Relaxed structures: Pm-3m NiAl(110) on Pm-3m CoAl(110)

2 cells of NiAl(110) on 2 of CoAl(110), with [1-1-1] along [1-11]; the film is strained by −1.4% and −1.4% in the plane and +0.9% along its normal. The learned potential PET-MAD placed the film on the substrate, for up to three pairs of terminations. DFT then relaxed up to 6 Å on each side of the interface, with the rest of the substrate held and the rest of the film rigid, and the same atoms of each slab alone.

The interface (24 Al, 12 Co and 12 Ni atoms), relaxed in r2SCAN+rVV10:
48
Lattice="2.8165 3.9832 0 -2.8165 3.9832 0 0 0 35.84" pbc="T T F"
Al -1.408 3.988 6.821
Al 1.409 3.988 6.821
Co 0.001 1.994 6.979
Co 0.001 5.977 6.979
Al -1.408 1.991 8.87
Al 1.408 1.991 8.87
Co -2.816 3.982 8.916
Co 0 3.982 8.916
Co 0 1.992 10.874
Al -1.409 3.983 10.864
Al 1.408 3.983 10.864
Co 0 5.975 10.874
Co 0 0 12.867
Al -1.408 1.991 12.854
Al 1.408 1.991 12.854
Co 0 3.983 12.867
Co 0 1.991 14.848
Co 0 5.974 14.848
Al -1.408 3.982 14.854
Al 1.408 3.982 14.854
Co 0 3.982 16.847
Al -1.408 5.973 16.841
Al 1.408 5.973 16.841
Co 0 7.965 16.847
Ni 0 1.989 18.842
Ni 0 5.972 18.842
Al -1.408 3.981 18.862
Al 1.408 3.981 18.862
Ni 0 3.979 20.882
Al -1.408 5.971 20.9
Al 1.408 5.971 20.9
Ni 0 7.962 20.883
Ni 0 1.987 22.941
Al -1.408 3.979 22.92
Al 1.408 3.979 22.92
Ni 0 5.97 22.941
Ni 0 3.978 24.964
Al -1.409 5.97 24.955
Al 1.408 5.97 24.955
Ni 0 7.962 24.964
Ni -0.001 1.986 26.949
Ni -0.001 5.969 26.949
Al -1.409 3.978 27.001
Al 1.408 3.978 27.001
Ni 0 3.981 28.939
Ni 0 7.964 28.939
Al -1.408 5.973 29.095
Al 1.408 5.973 29.095

The strained slab of Pm-3m NiAl(110) alone (12 Al and 12 Ni atoms), relaxed in r2SCAN+rVV10:
24
Lattice="2.8165 3.9832 0 -2.8165 3.9832 0 0 0 24" pbc="T T F"
Al -1.408 3.973 6.803
Al 1.409 3.974 6.803
Ni 0.001 1.982 7.026
Ni 0.001 5.965 7.026
Ni 0.001 3.973 8.944
Ni 0.001 7.956 8.944
Al -1.407 5.965 8.955
Al 1.409 5.965 8.955
Ni 0.001 1.982 10.965
Al -1.407 3.973 10.986
Al 1.409 3.973 10.986
Ni 0.001 5.965 10.965
Ni 0.001 3.973 13.019
Al -1.408 5.965 13.01
Al 1.409 5.965 13.01
Ni 0.001 7.956 13.019
Ni 0 1.981 15.004
Ni 0 5.964 15.004
Al -1.408 3.973 15.056
Al 1.408 3.973 15.056
Ni 0.001 3.975 16.995
Ni 0.001 7.959 16.995
Al -1.408 5.968 17.15
Al 1.409 5.968 17.15
